Relaxed surfaces of PtNiF6 (Fm-3m)

Miller indices refer to the conventional cell with roughly a = 7.8 Å. A slab's termination, or an adsorbate's site, needn't be the most stable one. Unless it was free, the lattice is the bulk crystal's, which may come from another functional.

A (100) slab (36 F, 6 Ni and 6 Pt atoms), relaxed in r2SCAN with the first 20 atoms held:
48
Lattice="5.5287 0 0 0 11.0581 0 0 0 25.9206" pbc="T T F"
F 2.764 2.765 11.019
F 0 5.528 10.992
F 2.764 8.294 11.019
F 0 11.057 10.992
Ni 0 0 12.96
F 1.393 1.391 12.961
F 4.136 1.391 12.961
Pt 2.764 2.764 12.96
F 1.393 4.137 12.96
F 4.136 4.137 12.96
Ni 0 5.529 12.96
F 1.393 6.92 12.961
F 4.136 6.92 12.961
Pt 2.764 8.293 12.96
F 1.393 9.666 12.96
F 4.136 9.666 12.96
F 0 0 14.929
F 2.764 2.763 14.901
F 0 5.53 14.929
F 2.764 8.292 14.901
F 0 0.003 7.096
F 0 5.532 7.096
F 1.385 1.387 8.922
F 4.143 1.387 8.922
F 1.385 4.145 8.92
F 4.143 4.145 8.92
F 1.385 6.916 8.922
F 4.143 6.916 8.922
F 1.385 9.674 8.92
F 4.143 9.674 8.92
Pt 0 0.002 8.981
Pt 0 5.531 8.981
Ni 2.764 2.766 9.121
Ni 2.764 8.295 9.121
Ni 2.764 2.762 16.8
Ni 2.764 8.291 16.8
Pt 0 5.527 16.939
Pt 0 11.056 16.939
F 1.385 1.384 17.001
F 4.143 1.384 17.001
F 1.385 4.141 16.999
F 4.143 4.141 16.999
F 1.385 6.913 17.001
F 4.143 6.913 17.001
F 1.385 9.67 16.999
F 4.143 9.67 16.999
F 0 5.525 18.825
F 0 11.055 18.825

A (100) slab (36 F, 6 Ni and 6 Pt atoms), relaxed in r2SCAN with the first 16 atoms held:
48
Lattice="5.5287 0 0 0 11.0581 0 0 0 24.0084" pbc="T T F"
F 0 0.001 11.047
F 2.764 2.764 11.019
F 0 5.53 11.047
F 2.764 8.293 11.019
Pt 0 0 12.988
F 1.372 1.373 12.987
F 4.157 1.373 12.987
Ni 2.764 2.765 12.988
F 1.372 4.156 12.989
F 4.157 4.156 12.989
Pt 0 5.529 12.988
F 1.372 6.902 12.987
F 4.157 6.902 12.987
Ni 2.764 8.294 12.988
F 1.372 9.685 12.989
F 4.157 9.685 12.989
F 2.764 2.815 7.201
F 0 5.492 7.223
F 2.764 8.344 7.201
F 0 11.021 7.223
Ni 0 0.01 8.971
Ni 0 5.539 8.971
F 1.389 1.408 9.119
F 4.139 1.408 9.119
Pt 2.764 2.783 9.069
F 1.389 6.937 9.119
F 4.139 6.937 9.119
Pt 2.764 8.312 9.069
F 1.398 4.159 9.184
F 4.131 4.159 9.184
F 1.398 9.688 9.184
F 4.131 9.688 9.184
F 0 0.129 14.936
F 2.764 2.748 14.893
F 0 5.658 14.936
F 2.764 8.277 14.893
Ni 0 5.214 16.783
Ni 0 10.743 16.783
Pt 2.764 2.435 17.006
Pt 2.764 7.964 17.006
F 1.358 3.836 17.088
F 4.171 3.836 17.088
F 1.358 9.365 17.088
F 4.171 9.365 17.088
F 1.377 1.04 17.226
F 4.152 1.04 17.226
F 1.377 6.569 17.226
F 4.152 6.569 17.226

A (111) slab (48 F, 8 Ni and 8 Pt atoms), relaxed in r2SCAN with the first 34 atoms held:
64
Lattice="5.5287 0 0 0 9.576 0 0 0 32.2783" pbc="T T F"
Ni 0 0 11.625
Ni 2.764 4.788 11.625
F 0 1.608 12.76
F 1.372 3.984 12.76
F 4.157 3.984 12.76
F 2.764 6.396 12.76
F 1.393 8.772 12.76
F 4.136 8.772 12.76
Pt 0 3.192 13.882
Pt 2.764 7.98 13.882
F 1.372 2.4 15.003
F 4.157 2.4 15.003
F 0 4.776 15.003
F 1.393 7.188 15.003
F 4.136 7.188 15.003
F 2.764 9.564 15.003
Ni 2.764 1.596 16.139
Ni 0 6.384 16.139
F 1.372 0.792 17.275
F 4.157 0.792 17.275
F 2.764 3.204 17.275
F 1.393 5.58 17.275
F 4.136 5.58 17.275
F 0 7.992 17.275
Pt 0 0 18.396
Pt 2.764 4.788 18.396
F 0 1.584 19.518
F 1.393 3.996 19.518
F 4.136 3.996 19.518
F 2.764 6.372 19.518
F 1.372 8.784 19.518
F 4.157 8.784 19.518
Ni 0 3.192 20.654
Ni 2.764 7.98 20.654
F 2.764 0.405 8.021
F 0 5.182 8.018
F 1.37 2.671 8.561
F 4.159 2.671 8.561
F 1.328 7.609 8.669
F 4.201 7.609 8.669
Ni 0 3.759 9.347
Pt 0 6.538 9.435
Pt 2.764 1.624 9.451
F 1.349 0.602 10.318
F 4.179 0.602 10.318
F 1.311 5.128 10.25
F 4.218 5.128 10.25
F 2.764 2.936 10.95
F 0 7.715 10.966
F 2.764 0.265 21.312
F 0 5.044 21.329
F 1.454 2.851 22.028
F 4.075 2.851 22.028
F 1.415 7.378 21.96
F 4.114 7.378 21.96
Pt 2.764 1.442 22.843
Pt 0 6.356 22.827
Ni 2.764 4.221 22.931
F 1.437 0.371 23.609
F 4.092 0.371 23.609
F 1.395 5.309 23.717
F 4.134 5.309 23.717
F 2.764 2.798 24.26
F 0 7.575 24.257
